Relaxed structures: P4/mmm TiAl(101) on Pmmn RuB2(001)

2 cells of TiAl(101) on 2 of RuB2(001), with [1-1-1] along [110]; the film is strained by +0.9% and −4.9% in the plane and +0.9% along its normal. The learned potential PET-MAD placed the film on the substrate, for up to three pairs of terminations. DFT then relaxed up to 6 Å on each side of the interface, with the rest of the substrate held and the rest of the film rigid, and the same atoms of each slab alone.

The interface (10 Al, 24 B, 12 Ru and 10 Ti atoms), relaxed in r2SCAN+rVV10:
56
Lattice="2.8609 4.6449 0 -2.8609 4.6449 0 0 0 35.84" pbc="T T F"
Ru 1.43 2.322 6.919
Ru 1.43 6.967 6.919
B -0.002 0.849 7.588
B 0 3.797 7.587
B -0.001 5.494 7.588
B 0 8.442 7.587
B -1.431 3.258 8.743
B 1.43 3.258 8.743
B -1.431 6.033 8.743
B 1.43 6.033 8.743
Ru 0 0 9.627
Ru 0 4.645 9.627
Ru -1.431 2.324 10.807
Ru 1.43 2.324 10.807
B 0 0.907 11.661
B 0 3.738 11.661
B 0 5.552 11.661
B 0 8.383 11.661
B -1.43 3.229 12.773
B 1.43 3.229 12.773
B -1.43 6.06 12.773
B 1.43 6.06 12.773
Ru 0.003 4.654 13.63
Ru 0.002 9.281 13.629
Ru -1.404 2.332 14.806
Ru -1.431 6.96 14.823
B 0.02 0.884 15.684
B 0.023 3.757 15.686
B 0.017 5.615 15.698
B 0.015 8.321 15.703
B -1.353 3.187 16.831
B 1.508 6.103 16.81
B 1.389 3.177 16.891
B -1.469 6.122 16.91
Ru 0.008 4.72 17.632
Ru 0.008 9.224 17.634
Ti -0.427 2.292 18.814
Al -0.379 6.915 19.044
Al 1.21 4.555 19.82
Ti -1.641 4.566 19.89
Ti 1.114 2.41 21.65
Al 1.102 7.029 21.689
Ti -0.32 4.726 22.148
Al 2.564 4.736 22.083
Al -0.348 3.088 24.289
Al -1.779 5.41 24.289
Ti 1.082 5.41 24.289
Ti -0.348 7.732 24.289
Ti -0.352 1.474 26.593
Ti -1.782 3.796 26.593
Al 1.083 3.788 26.618
Al -0.347 6.111 26.618
Ti 1.091 2.144 28.892
Ti -0.339 4.466 28.892
Al 2.497 4.478 29.021
Al 1.066 6.8 29.021

The strained slab of P4/mmm TiAl(101) alone (10 Al and 10 Ti atoms), relaxed in r2SCAN+rVV10:
20
Lattice="2.8609 4.6449 0 -2.8609 4.6449 0 0 0 23.04" pbc="T T F"
Al 1.306 3.992 6.801
Al -0.125 6.315 6.801
Ti -0.148 1.681 6.94
Ti -1.579 4.004 6.94
Ti 1.283 2.36 9.204
Ti -0.147 4.683 9.204
Al 2.7 4.681 9.194
Al 1.27 7.004 9.194
Al -0.172 3.043 11.518
Al -1.603 5.365 11.518
Ti 1.258 5.365 11.518
Ti -0.172 7.688 11.518
Ti -0.176 1.429 13.822
Al 1.259 3.744 13.848
Ti -1.607 3.752 13.822
Al -0.171 6.066 13.848
Ti 1.267 2.099 16.121
Ti -0.163 4.422 16.121
Al 2.672 4.434 16.251
Al 1.242 6.756 16.251
